Relaxed surfaces of Ti3Al2C2 (R-3m)

Miller indices refer to the conventional cell with roughly a = 3.1 Å, c = 34.6 Å. A slab's termination, or an adsorbate's site, needn't be the most stable one. Unless it was free, the lattice is the bulk crystal's, which may come from another functional.

A (0001) slab (2 Al, 2 C and 3 Ti atoms), relaxed in r2SCAN:
7
Lattice="3.0555 0 0 -1.5277 2.6461 0 0 0 24.0284" pbc="T T F"
Al 0 0 7.393
Ti 0 1.764 9.634
C 1.528 0.882 10.726
Ti 0 0 12.014
C 0 1.764 13.303
Ti 1.528 0.882 14.394
Al 0 0 16.635

A (0001) slab with H added as an adsorbate (8 Al, 8 C, 1 H and 12 Ti atoms), relaxed in r2SCAN with the first 16 atoms held:
29
Lattice="6.111 0 0 -3.0555 5.2923 0 0 0 24.0284" pbc="T T F"
Al 0 0 6.143
Al 3.055 0 6.143
Al -1.528 2.646 6.143
Al 1.528 2.646 6.143
Ti 0 1.764 8.384
Ti 3.055 1.764 8.384
Ti -1.528 4.41 8.384
Ti 1.528 4.41 8.384
C 1.528 0.882 9.476
C 4.583 0.882 9.476
C 0 3.528 9.476
C 3.055 3.528 9.476
Ti 0 0 10.764
Ti 3.055 0 10.764
Ti -1.528 2.646 10.764
Ti 1.528 2.646 10.764
C 1.528 4.41 12.049
C 0.007 1.76 12.062
C 3.049 1.76 12.062
C -1.528 4.417 12.063
Ti 4.583 0.887 13.132
Ti -0.004 3.525 13.132
Ti 3.06 3.525 13.132
Ti 1.528 0.882 13.187
Al -1.528 2.646 15.436
Al 1.528 2.796 15.367
Al 0.128 5.219 15.368
Al 2.928 5.219 15.368
H -1.528 2.645 17.031

A (0001) slab with H added as an adsorbate (8 Al, 8 C, 1 H and 12 Ti atoms), relaxed in r2SCAN with the first 16 atoms held:
29
Lattice="6.111 0 0 -3.0555 5.2923 0 0 0 24.0284" pbc="T T F"
Al 0 0 6.143
Al 3.055 0 6.143
Al -1.528 2.646 6.143
Al 1.528 2.646 6.143
Ti 0 1.764 8.384
Ti 3.055 1.764 8.384
Ti -1.528 4.41 8.384
Ti 1.528 4.41 8.384
C 1.528 0.882 9.476
C 4.583 0.882 9.476
C 0 3.528 9.476
C 3.055 3.528 9.476
Ti 0 0 10.764
Ti 3.055 0 10.764
Ti -1.528 2.646 10.764
Ti 1.528 2.646 10.764
C 3.055 1.764 12.033
C 0 1.773 12.055
C -1.52 4.406 12.055
C 1.52 4.406 12.055
Ti 1.527 0.881 13.127
Ti 4.584 0.881 13.127
Ti 3.055 3.529 13.127
Ti 0 3.528 13.214
Al 0 0 15.331
Al 3.055 0.187 15.366
Al 1.69 2.553 15.365
Al 4.421 2.553 15.365
H 0 3.527 15.413
